Relaxed structures: amorphous SiO2/HfO2 with an oxide layer of 50% Ho and 50% Mo

Each slab has the added oxide between SiO2 below and HfO2 above. Learned potentials melted, quenched and relaxed it. DFT then relaxed only its middle, for up to 12 steps.

A slab (Hf24Ho4Mo4O114Si24), relaxed in r2SCAN:
170
Lattice="10.5 0 0 0 10.5 0 0 0 30" pbc="T T F"
O 2.996 5.014 5.138
O 5.366 3.873 5.539
O 5.246 6.572 5.479
Si 4.455 5.193 5.841
O 0.257 4.085 6.102
O 7.318 8.254 6.073
Si 1.819 4.564 6.205
O 7.016 1.911 6.277
O 10.146 8.079 6.427
Si 5.887 7.631 6.563
O 3.101 0.407 6.659
O 2.465 3.141 6.727
Si 5.922 2.995 6.799
O 4.772 8.794 6.816
O 1.563 6.036 6.869
Si 8.675 8.676 6.911
O 8.685 10.321 6.96
O 2.119 8.527 7.245
Si 8.118 1.306 7.312
Si 0.922 7.451 7.308
Si 3.167 1.871 7.407
O 9.255 2.443 7.423
Si 3.418 9.474 7.392
O 4.248 5.209 7.499
O 4.739 2.2 7.555
Si 10.026 3.853 7.556
O 6.521 4.073 7.89
O 6.17 6.789 7.937
O 9.201 5.213 7.956
O 8.483 7.932 8.337
Si 5.619 5.339 8.409
O 7.323 1.287 8.726
O 0.644 3.569 8.71
O 0.328 7.123 8.801
O 2.486 1.594 8.862
Si 9.276 6.598 8.855
O 3.622 9.763 8.995
Si 1.49 2.619 9.715
O 9.289 10.404 9.866
O 5.438 5.287 9.958
Si 7.799 0.535 10.107
O 8.72 6.111 10.277
O 1.488 9.74 10.364
Si 3.099 10.075 10.522
O 0.509 1.669 10.6
O 2.349 3.628 10.632
O 6.754 9.885 10.61
Si 0.145 0.086 10.75
O 7.87 1.649 11.291
O 4.286 9.259 11.312
Si 5.527 4.742 11.457
O 3.063 0.886 11.575
O 5.762 3.152 11.581
Si 8.248 6.195 11.803
Si 5.726 9.695 11.874
O 4.063 5.074 12.019
Si 2.672 4.244 12.104
O 6.811 5.498 12.097
O 8.255 7.74 12.22
O 10.187 9.996 12.215
Si 6.7 2.077 12.346
O 1.438 5.237 12.487
O 5.851 0.662 12.659
O 9.317 5.445 12.777
O 2.27 9.088 13.012
Si 2.741 1.363 13.133
O 2.868 2.992 13.125
O 6.082 8.658 13.071
O 1.092 1.119 13.412
Si 0.274 5.829 13.437
O 0.27 7.467 13.579
Si 7.534 8.122 13.641
Mo 0.723 9.258 13.607
O 9.798 3.095 13.69
O 7.188 2.467 13.8
O 3.42 0.696 14.425
O 3.268 5.504 14.445
O 8.202 9.312 14.467
O 7.613 6.845 14.631
Mo 10.421 1.911 14.734
O 0.157 5.276 14.935
Ho 6.899 0.619 14.981
Ho 8.325 4.72 15.146
O 0.976 9.905 15.238
O 9.132 0.863 15.262
O 5.988 4.595 15.323
O 1.551 2.255 15.734
Mo 4.515 5.504 15.668
O 4.97 7.125 16.062
O 6.231 9.324 16.201
O 9.779 3.071 16.348
Hf 2.57 0.5 16.404
Ho 1.36 4.299 16.468
Ho 8.252 7.844 16.629
O 7.035 1.733 16.845
O 10.382 8.142 16.816
O 8.65 5.765 16.916
O 3.504 9.261 16.943
O 3.941 1.674 17.054
O 3.453 4.861 17.076
Mo 5.164 8.847 17.561
Hf 8.683 1.918 17.748
O 1.211 0.281 18.075
O 6.571 7.704 18.293
O 8.968 10.357 18.291
O 0.721 4.705 18.456
O 4.103 7.166 18.539
Hf 0.121 9.056 18.451
O 5.477 10.278 18.527
O 5.782 3.81 18.738
O 8.554 3.724 18.762
Hf 4.682 1.875 18.898
Hf 4.23 5.071 19.04
Hf 9.347 5.655 18.96
O 9.109 7.699 19.012
O 3.184 3.363 19.311
O 3.376 0.76 19.737
O 7.878 1.715 19.823
O 1.876 8.845 19.779
O 7.751 5.59 20.244
Hf 7.088 3.59 20.264
Hf 1.46 4.087 20.279
O 2.683 5.698 20.282
Hf 6.753 7.38 20.304
Hf 3.295 7.642 20.301
Hf 8.433 10.41 20.31
Hf 1.659 0.375 20.422
O 0.649 2.132 20.592
O 4.97 8.625 20.648
O 10.294 9.703 20.576
O 5.547 2.262 20.747
O 10.47 5.41 20.735
O 5.263 5.804 20.667
O 7.384 9.047 21.031
O 3.665 0.37 22.327
O 8.916 0.37 22.316
O 3.666 3.849 22.325
O 8.917 3.847 22.317
O 3.678 7.358 22.322
O 8.929 7.358 22.312
O 0.946 0.361 22.523
O 6.194 0.36 22.522
O 0.946 3.854 22.523
O 6.195 3.854 22.521
O 0.956 7.357 22.513
O 6.205 7.358 22.51
Hf 5.078 2.108 22.813
Hf 10.329 2.106 22.806
Hf 5.09 5.606 22.804
Hf 10.342 5.605 22.799
Hf 5.089 9.108 22.806
Hf 10.342 9.107 22.798
Hf 2.42 0.358 23.913
Hf 7.673 0.359 23.905
Hf 2.421 3.853 23.913
Hf 7.673 3.853 23.905
Hf 2.427 7.356 23.906
Hf 7.679 7.357 23.898
O 1.272 2.106 24.336
O 3.715 2.109 24.294
O 6.524 2.108 24.334
O 8.966 2.108 24.285
O 1.283 5.61 24.33
O 3.724 5.606 24.276
O 6.534 5.611 24.326
O 8.974 5.606 24.268
O 1.282 9.104 24.329
O 3.723 9.109 24.278
O 6.535 9.105 24.328
O 8.974 9.11 24.267

A slab (Hf24Ho4Mo4O114Si24), relaxed in r2SCAN:
170
Lattice="10.5 0 0 0 10.5 0 0 0 30" pbc="T T F"
O 10.183 8.895 5.121
O 0.717 1.18 5.345
O 9.416 6.224 5.393
O 10.373 3.712 5.47
O 7.665 4.291 5.742
O 4.187 0.811 5.839
Si 0.645 10.102 5.816
O 5.076 3.48 5.884
Si 9.2 7.764 5.887
O 7.568 8.087 5.941
O 2.51 2.918 6.021
Si 9.216 4.729 6.046
O 2.205 9.547 5.972
Si 0.905 2.618 6.147
O 4.89 8.663 6.294
Si 3.995 2.358 6.413
Si 6.223 4.49 6.49
O 5.842 6.102 6.452
Si 3.746 9.859 6.513
Si 6.169 7.696 6.75
O 10.27 10.38 7.15
O 9.73 7.758 7.422
O 9.373 4.705 7.676
O 0.59 2.769 7.767
O 4.166 2.169 8.034
O 6.368 3.982 8.018
O 3.679 10.112 8.133
Si 9.988 9.17 8.164
O 6.127 0.39 8.315
O 6.428 7.874 8.373
Si 10.389 3.931 8.689
Si 4.596 0.791 8.796
O 0.977 9.071 8.784
O 8.571 9.499 8.841
Si 7.475 0.128 9.274
O 0.881 5.032 9.31
O 8.273 1.509 9.394
Si 5.831 4.254 9.493
O 6.185 5.753 9.77
Si 6.673 7.247 9.841
O 4.234 4.198 9.851
O 9.519 3.503 9.977
O 3.218 7.96 9.991
Si 1.687 8.509 10.141
O 4.468 1.105 10.357
Si 8.266 2.662 10.531
O 6.706 3.284 10.478
O 8.172 7.159 10.465
O 0.958 7.205 10.743
Si 0.824 5.605 10.836
O 5.647 7.997 10.83
O 7.083 10.281 10.813
O 1.603 9.69 11.249
Si 3.628 4.585 11.321
Si 4.156 7.638 11.303
O 2.028 4.708 11.507
O 9.961 5.512 11.694
O 4.156 6.056 11.77
Si 8.551 6.316 11.838
Si 4.396 1.613 11.894
O 8.363 2.377 12.103
O 4.269 3.257 12.154
O 7.436 5.268 12.266
Si 6.908 10.47 12.399
O 3.623 8.623 12.475
O 3.206 0.81 12.55
O 5.864 1.273 12.585
Si 2.497 9.826 12.614
O 8.593 7.465 13.008
O 6.372 9.092 13.017
Ho 6.708 3.578 13.156
O 8.245 0.181 13.338
O 0.276 1.857 13.531
O 1.739 9.806 13.999
Mo 9.252 1.56 14.162
Mo 7.31 7.968 14.281
O 6.355 6.612 14.51
O 8.419 3.082 14.646
O 5.246 3.994 14.803
O 4.532 0.676 15.049
O 6.337 9.307 15.453
O 8.478 7.995 15.615
O 9.536 0.836 15.812
Ho 2.599 10.402 15.835
O 6.881 1.663 16.18
Mo 5.788 0.274 16.259
O 2.765 8.391 16.313
Mo 5.224 4.166 16.568
O 10.248 3.894 16.884
O 7.034 4.33 16.892
O 4.263 5.568 17.124
Ho 9.3 9.304 17.099
O 4.385 2.781 17.151
Hf 8.611 3.02 17.163
O 0.311 7.404 17.256
O 4.352 0.011 17.459
Si 1.704 8.18 17.468
O 1.101 9.809 17.646
O 7.218 10.092 17.699
Ho 0.136 5.407 18.42
O 2.383 7.466 18.815
O 8.92 1.786 18.879
O 8.683 4.281 18.85
O 2.211 4.734 18.995
O 2.104 1.847 19.115
O 5.608 4.506 19.111
O 8.911 6.936 19.084
O 5.814 1.808 19.209
Hf 3.939 5.738 19.244
O 5.741 7.027 19.151
O 9.361 9.783 19.222
Hf 3.962 0.8 19.313
Hf 7.339 0.36 19.543
Hf 7.318 5.682 19.496
Hf 0.671 0.329 19.637
O 5.294 9.938 19.972
O 2.547 9.959 19.972
Hf 2.069 3.327 20.542
O 0.237 4.181 20.483
Hf 9.071 3.07 20.61
Hf 5.622 3.165 20.709
Hf 5.78 8.22 20.735
Hf 9.226 8.21 20.651
O 3.862 4.37 20.849
Hf 2.024 8.152 20.759
O 7.52 9.345 20.872
O 7.384 4.264 20.986
O 0.417 9.412 21.032
O 0.301 1.695 21.092
O 3.933 1.817 21.113
O 0.435 6.934 21.088
O 3.876 7.156 21.051
O 7.462 1.694 21.179
O 7.414 6.889 21.18
O 2.15 2.88 22.808
O 5.65 2.878 22.808
O 9.156 2.882 22.809
O 2.149 8.13 22.806
O 5.653 8.127 22.804
O 9.161 8.132 22.807
O 2.151 0.353 23.007
O 5.65 0.35 23.001
O 9.152 0.353 23.006
O 2.147 5.603 23.004
O 5.649 5.6 23.001
O 9.15 5.603 23.001
Hf 0.401 1.468 23.294
Hf 3.9 1.466 23.293
Hf 7.4 1.465 23.293
Hf 0.399 6.72 23.29
Hf 3.898 6.715 23.286
Hf 7.399 6.715 23.288
Hf 2.146 4.13 24.393
Hf 5.647 4.129 24.392
Hf 9.15 4.132 24.393
Hf 2.151 9.379 24.393
Hf 5.65 9.376 24.391
Hf 9.153 9.381 24.395
O 0.402 0.028 24.823
O 3.902 0.023 24.818
O 7.399 0.025 24.819
O 0.4 2.838 24.766
O 3.898 2.833 24.766
O 7.396 2.833 24.764
O 0.396 5.28 24.819
O 3.898 5.274 24.814
O 7.398 5.276 24.815
O 0.4 8.086 24.767
O 3.901 8.081 24.759
O 7.401 8.083 24.76

A slab (Hf24Ho4Mo4O114Si24), relaxed in r2SCAN:
170
Lattice="10.5 0 0 0 10.5 0 0 0 30" pbc="T T F"
O 1.71 0.561 5.167
O 2.025 3.406 5.295
O 9.518 6.581 5.547
O 8.828 3.955 5.606
O 2.77 6.049 5.557
O 10.242 9.147 5.641
O 4.935 7.755 5.67
O 2.35 8.626 5.675
Si 1.447 2 5.888
O 10.325 1.927 6.011
Si 1.227 9.735 6.011
O 7.623 1.511 6.116
Si 3.375 7.465 6.125
O 7.717 8.217 6.222
Si 2.111 4.739 6.271
Si 9.323 7.994 6.329
Si 8.882 2.516 6.383
Si 9.522 5.212 6.39
Si 6.15 8.318 6.642
O 5.924 9.937 6.734
O 0.576 4.932 6.769
Si 6.875 0.625 7.282
O 2.175 1.933 7.345
O 3.033 4.495 7.566
O 1.116 10.161 7.6
O 8.635 5.38 7.757
O 3.365 7.484 7.751
O 9.944 7.774 7.835
O 8.842 2.826 7.981
O 5.944 7.46 8.022
O 8.086 10.448 8.127
O 5.98 1.523 8.274
Si 1.67 0.915 8.498
Si 8.258 4.146 8.732
Si 4.543 7.228 8.84
O 6.67 3.954 8.956
Si 3.337 4.381 9.134
O 2.898 0.289 9.37
Si 5.796 2.676 9.387
O 4.271 3.11 9.378
O 0.771 1.766 9.527
O 4.196 5.761 9.546
Si 9.757 7.954 9.478
Si 8.235 10.411 9.741
O 9.539 9.506 9.928
O 4.547 8.294 10.015
O 2.092 4.042 10.119
O 9.085 4.287 10.094
O 8.406 7.285 10.167
O 0.65 7.522 10.169
O 6.744 9.906 10.151
O 8.459 1.205 10.678
Si 1.437 2.657 10.746
O 6.14 2.264 10.913
Si 5.506 9.255 10.908
Si 2.922 0.177 11.002
O 2.502 1.676 11.496
O 6.651 5.752 11.46
Si 7.503 7.085 11.546
Si 1.475 7.958 11.542
O 1.891 9.543 11.476
O 4.453 10.326 11.498
Si 9.474 4.006 11.636
O 0.269 3.051 11.746
O 2.773 7.067 11.73
Si 7.477 1.922 11.761
O 6.21 8.168 11.884
Ho 4.636 6.222 12.077
O 8.232 3.22 12.341
O 9.886 5.375 12.316
O 0.454 7.77 12.782
O 8.394 7.37 12.852
O 7.031 0.969 13.022
Si 9.831 6.702 13.249
O 3.861 4.751 13.55
O 4.928 6.974 14.237
O 0.002 0.577 14.262
Mo 6.498 1.052 14.826
O 9.931 6.312 14.767
O 4.881 1.471 14.884
Mo 4.146 5.649 15.027
O 2.651 6.145 15.637
O 1.805 9.179 15.646
Mo 0.316 10.232 15.693
O 7.332 2.318 15.805
O 6.606 10.092 15.765
O 9.458 9.144 16.037
O 5.168 4.54 16.058
O 7.064 7.714 16.447
Ho 9.351 6.995 16.602
O 4.302 9.474 16.981
O 0.531 0.866 17.056
Hf 6.632 3.785 17.112
O 7.937 5.167 17.118
Hf 2.569 8.035 17.144
O 4.505 7.017 17.156
Mo 5.805 8.467 17.327
O 0.921 6.922 17.42
O 6.374 2.11 18.634
O 2.266 9.707 18.599
O 6.352 9.801 18.61
Ho 4.18 0.584 18.835
O 5.901 4.645 18.862
O 2.474 1.9 18.978
O 2.639 4.784 18.969
O 9.794 4.766 19.029
O 9.462 7.326 18.975
O 6.032 7.368 18.992
O 9.507 10.004 18.978
O 9.489 2.004 19.072
O 2.763 7.283 19.122
Hf 0.738 0.707 19.165
Hf 7.908 0.717 19.338
Hf 0.877 5.945 19.281
Ho 7.87 5.858 19.311
Hf 4.3 5.886 19.411
O 4.316 9.656 20.436
Hf 6.049 3.222 20.527
Hf 2.597 3.271 20.488
Hf 9.693 3.388 20.537
Hf 9.538 8.599 20.499
Hf 6.095 8.603 20.636
Hf 2.515 8.673 20.553
O 7.813 4.286 20.733
O 0.828 9.768 20.719
O 4.419 1.889 20.832
O 4.351 4.438 20.821
O 0.951 4.451 20.838
O 7.768 9.749 20.77
O 0.814 1.924 20.938
O 0.828 7.215 20.916
O 7.664 1.806 20.992
O 4.439 7.132 21.025
O 7.771 7.242 21.03
O 2.574 3.046 22.646
O 9.568 3.05 22.64
O 2.583 8.295 22.641
O 6.089 8.302 22.645
O 9.573 8.296 22.636
O 6.074 3.054 22.651
O 2.581 0.519 22.833
O 6.079 0.523 22.84
O 9.576 0.523 22.83
O 2.579 5.768 22.842
O 6.078 5.774 22.848
O 9.578 5.768 22.837
Hf 0.827 1.635 23.119
Hf 4.33 1.638 23.131
Hf 7.827 1.642 23.125
Hf 0.828 6.881 23.123
Hf 4.33 6.886 23.13
Hf 7.831 6.889 23.127
Hf 2.575 4.297 24.233
Hf 6.076 4.303 24.238
Hf 9.575 4.298 24.229
Hf 2.581 9.549 24.224
Hf 6.084 9.551 24.23
Hf 9.579 9.55 24.22
O 0.83 0.195 24.644
O 0.82 3.001 24.594
O 4.322 3.004 24.607
O 7.827 3.008 24.603
O 0.829 8.253 24.589
O 4.334 8.254 24.6
O 7.839 8.258 24.602
O 4.329 0.195 24.654
O 7.832 0.201 24.651
O 0.826 5.444 24.657
O 4.323 5.447 24.662
O 7.829 5.452 24.658

A slab (Hf24Ho4Mo4O114Si24), relaxed in r2SCAN:
170
Lattice="10.5 0 0 0 10.5 0 0 0 30" pbc="T T F"
O 8.546 9.016 5.119
O 9.991 1.163 5.316
O 8.214 6.169 5.349
O 1.482 3.083 5.745
O 9.409 3.753 5.762
O 6.736 4.058 5.945
Si 7.879 7.685 5.883
Si 9.007 10.452 5.871
O 2.165 5.665 6.028
O 6.249 7.796 6.038
O 7.59 0.715 6.088
Si 10.462 2.546 6.105
Si 8.198 4.75 6.192
O 3.49 7.952 6.332
O 4.088 3.887 6.365
Si 2.477 4.132 6.513
O 5.176 10.099 6.554
Si 4.969 8.501 6.776
Si 2.273 7.023 6.926
Si 5.566 3.624 6.993
O 0.841 7.789 6.975
Si 6.334 0.602 7.106
O 9.816 9.944 7.196
O 5.664 2.043 7.306
O 8.616 7.689 7.32
O 10.492 2.224 7.688
Si 10.016 8.405 7.697
O 8.33 4.993 7.809
O 2.137 4.033 8.097
O 5.89 4.426 8.392
O 4.992 8.235 8.365
O 6.987 0.029 8.471
O 2.608 6.528 8.451
Si 7.31 4.896 9.073
Si 10.28 1.544 9.171
Si 2 5.205 9.231
O 10.37 8.324 9.279
O 6.816 6.431 9.352
O 9.193 0.391 9.6
O 0.357 5.212 9.609
Si 6.051 7.812 9.586
O 9.715 2.814 9.943
Si 7.685 10.337 9.862
O 1.111 1.079 10.029
O 7.299 8.79 10.077
Si 9.798 4.318 10.423
O 8.186 4.663 10.397
O 2.769 4.903 10.591
O 5.087 7.683 10.871
Si 0.182 8.067 10.883
O 6.963 0.732 10.982
O 1.518 7.26 11.277
O 9.428 7.309 11.525
Si 0.893 0.56 11.57
O 0.344 9.567 11.581
O 5.573 2.77 11.986
O 10.007 4.245 12.044
O 5.934 5.465 12.14
Si 6.78 1.726 12.206
Hf 2.543 5.861 12.343
O 10.458 1.574 12.426
O 8.079 2.618 12.437
Si 5.402 7.096 12.352
O 2.26 0.635 12.541
Si 5.245 4.131 12.827
Ho 8.245 6.282 12.796
Si 9.604 2.869 12.887
O 6.7 7.693 13.049
O 3.712 4.3 13.099
O 3.974 7.043 13.068
O 6.512 0.807 13.535
O 1.226 5.22 13.694
O 6.178 4.017 14.241
Mo 2.466 0.888 14.372
O 9.601 3.163 14.437
O 9.466 6.467 14.618
O 4.109 1.146 14.688
Si 0.535 6.058 14.843
O 1.461 7.415 14.917
O 1.629 2.211 15.092
O 1.885 9.933 15.322
Mo 6.5 0.804 15.39
O 7.003 6.222 15.675
O 8.258 0.535 15.805
Mo 6.676 4.523 15.949
Si 1.315 8.543 16.037
O 5.707 10.008 16.125
O 6.218 2.292 16.288
O 0.422 5.361 16.331
Ho 10.381 3.221 16.364
O 10.21 8.669 16.389
O 8.294 4.213 16.65
Ho 8.933 6.636 16.887
O 5.579 4.685 17.289
Hf 9.181 10.139 17.35
O 1.988 8.223 17.433
O 0.071 1.303 17.473
O 7.91 8.495 17.651
O 10.182 3.846 18.817
O 8.056 0.148 18.978
O 2.017 3.215 19.05
O 7.776 6.266 18.958
O 10.442 6.49 18.987
O 5.24 6.64 18.998
O 10.482 9.819 19.024
O 5.213 2.926 19.061
O 2.353 6.202 19.15
Hf 6.448 8.239 19.138
O 5.447 10.025 19.058
O 2.503 10.106 19.127
Hf 1.188 1.129 19.221
O 7.655 3.043 19.168
Hf 6.282 4.721 19.344
Hf 1.274 8.201 19.311
Hf 6.375 1.347 19.515
Mo 1.097 4.826 19.573
O 10.186 1.403 20.536
Ho 3.713 2.987 20.583
Hf 8.992 3.125 20.584
Hf 3.903 6.593 20.593
Hf 9.014 6.575 20.574
Hf 3.901 10.026 20.611
Hf 9.11 10.069 20.643
O 4.937 4.87 20.809
O 10.191 8.249 20.841
O 4.981 8.287 20.845
O 7.673 8.348 20.812
O 2.34 1.237 21.035
O 4.992 1.179 20.959
O 10.301 4.873 20.98
O 2.443 8.214 20.973
O 7.697 1.315 21.137
O 2.259 4.761 21.085
O 7.685 4.811 21.063
O 3.533 3.04 22.731
O 8.783 3.041 22.738
O 3.535 6.538 22.729
O 8.786 6.537 22.736
O 3.534 10.036 22.729
O 8.786 10.038 22.738
O 1.005 3.043 22.926
O 6.258 3.044 22.929
O 1.008 6.542 22.928
O 6.259 6.544 22.931
O 1.006 10.043 22.929
O 6.258 10.045 22.928
Hf 2.121 1.294 23.213
Hf 7.373 1.294 23.221
Hf 2.122 4.793 23.214
Hf 7.373 4.794 23.223
Hf 2.123 8.293 23.214
Hf 7.374 8.294 23.222
Hf 4.786 3.042 24.315
Hf 10.038 3.042 24.32
Hf 4.786 6.543 24.316
Hf 10.038 6.542 24.32
Hf 4.785 10.042 24.314
Hf 10.038 10.042 24.321
O 0.684 1.294 24.742
O 3.491 1.291 24.684
O 5.932 1.293 24.742
O 8.742 1.294 24.694
O 0.686 4.792 24.741
O 3.493 4.794 24.686
O 5.933 4.792 24.743
O 8.743 4.794 24.696
O 0.685 8.294 24.741
O 3.492 8.29 24.687
O 5.932 8.295 24.742
O 8.744 8.29 24.695

A slab (Hf24Ho4Mo4O114Si24), relaxed in r2SCAN:
170
Lattice="10.5 0 0 0 10.5 0 0 0 30" pbc="T T F"
O 1.194 2.421 5.125
O 9.444 0.815 5.484
O 1.853 4.984 5.508
O 3.773 2.955 5.55
O 1.628 7.661 5.603
Si 2.246 3.444 5.843
O 3.962 6.274 5.829
O 5.391 8.342 5.759
O 7.312 9.922 5.784
O 5.031 0.62 5.899
Si 0.433 1.247 5.947
O 1.341 10.381 5.904
O 9.752 8.802 6.073
Si 2.404 6.354 6.198
O 6.418 5.698 6.33
Si 0.856 8.887 6.341
Si 8.786 10.09 6.336
Si 5.823 9.786 6.372
Si 4.861 2.137 6.457
O 6.269 3.005 6.469
Si 5.295 6.881 6.473
Si 6.443 4.4 7.322
O 2.088 3.343 7.442
O 0.125 1.775 7.45
O 2.34 6.485 7.827
O 1.108 8.76 7.939
O 4.353 1.982 8.008
O 5.719 9.681 8.001
O 8.699 10.322 7.952
O 5.27 7.155 8.074
O 5.158 4.375 8.318
Si 0.986 2.712 8.43
O 7.704 4.504 8.353
Si 1.553 7.498 8.84
Si 5.941 8.342 8.93
Si 4.45 3.157 9.119
O 0.121 3.906 9.077
O 7.571 8.212 9.089
O 0.306 6.622 9.352
Si 8.401 9.598 9.357
O 1.552 1.716 9.553
O 3.099 3.827 9.692
Si 7.723 4.599 9.987
Si 0.08 5.195 10.06
O 2.369 8.074 10.114
O 9.773 9.422 10.2
O 5.199 2.53 10.437
O 5.245 8.348 10.369
O 7.414 10.444 10.361
O 6.376 5.363 10.531
O 7.7 3.103 10.638
O 9.052 5.296 10.571
Si 1.738 1.372 11.11
O 2.691 0.065 11.167
Si 2.635 4.136 11.214
O 1.243 4.972 11.181
Si 6.412 2.677 11.519
Si 2.385 8.988 11.463
O 0.289 0.943 11.714
Si 10.177 9.933 11.699
O 3.856 4.992 11.822
O 2.342 2.671 11.89
Si 5.461 5.265 11.893
Si 5.171 8.22 11.984
Si 7.298 10.386 11.988
O 0.899 8.953 12.169
O 6.756 1.369 12.414
O 3.627 8.513 12.388
O 5.565 6.745 12.531
O 6.04 3.881 12.579
O 6.227 9.314 12.554
O 8.789 10.019 12.554
O 7.834 5.853 13.915
O 2.205 6.426 13.993
O 8.301 8.25 14.96
Mo 7.095 6.121 15.412
O 8.21 0.713 15.502
O 4.785 1.3 15.53
O 3.1 4.218 15.549
Mo 2.216 5.741 15.54
O 5.836 7.384 15.503
O 6.105 4.573 15.575
O 1.723 1.054 15.838
Ho 6.848 2.524 15.881
Mo 8.303 9.511 16.117
O 0.52 5.54 16.167
Mo 3.339 1.089 16.531
O 8.8 3.09 16.651
O 3.257 6.637 16.731
O 8.324 6.058 16.768
O 9.844 9.584 16.953
Ho 10.153 1.351 17.119
O 6.938 9.404 17.287
Ho 4.546 4.532 17.393
Hf 9.738 4.666 17.488
Ho 4.895 8.072 17.457
O 3.351 2.47 17.618
O 3.451 10.124 17.581
O 0.635 3.132 17.75
O 6.175 3.106 17.798
O 5.767 6.12 18.125
O 8.643 1.104 18.94
O 0.838 0.889 19.043
O 2.99 4.669 19.014
O 3.374 8.012 19.116
O 6.074 0.889 19.216
O 8.242 4.613 19.154
O 0.337 5.182 19.174
Hf 1.952 2.965 19.28
O 8.522 8.081 19.252
O 5.984 8.324 19.332
O 0.917 8.212 19.421
Hf 7.283 2.655 19.464
Hf 7.245 6.513 19.534
Hf 7.392 9.838 19.567
Hf 2.222 9.851 19.639
Hf 2.124 6.437 19.722
O 3.174 1.517 19.986
Hf 10.064 1.109 20.738
Hf 9.953 8.088 20.809
Hf 4.899 1.014 20.859
O 8.885 2.809 20.874
Hf 9.809 4.684 20.877
Hf 4.671 7.932 20.905
O 8.931 9.941 20.936
O 0.924 2.986 21.041
O 8.787 6.377 21.038
O 3.7 9.769 20.968
O 6.118 2.709 21.078
O 3.385 6.494 21.169
O 6.203 6.545 21.195
O 0.791 6.387 21.3
O 6.263 9.924 21.296
O 0.971 10.013 21.26
O 5.01 1.164 22.923
O 10.261 1.165 22.922
O 5.009 4.667 22.922
O 10.259 4.667 22.921
O 5.009 8.165 22.921
O 10.259 8.167 22.92
O 2.288 1.158 23.118
O 7.538 1.16 23.119
O 2.288 4.657 23.117
O 7.538 4.657 23.12
O 2.288 8.158 23.117
O 7.538 8.158 23.117
Hf 1.175 2.908 23.406
Hf 6.425 2.91 23.407
Hf 1.175 6.408 23.404
Hf 6.425 6.408 23.406
Hf 1.174 9.908 23.406
Hf 6.425 9.908 23.405
Hf 3.761 1.157 24.508
Hf 9.012 1.159 24.507
Hf 3.76 4.658 24.507
Hf 9.011 4.658 24.506
Hf 3.761 8.157 24.506
Hf 9.011 8.158 24.506
O 2.615 2.907 24.932
O 5.056 2.912 24.879
O 7.866 2.908 24.934
O 10.306 2.914 24.876
O 2.615 6.407 24.93
O 5.056 6.413 24.879
O 7.866 6.408 24.931
O 10.307 6.413 24.877
O 2.616 9.907 24.932
O 5.056 9.91 24.878
O 7.866 9.908 24.93
O 10.306 9.913 24.879
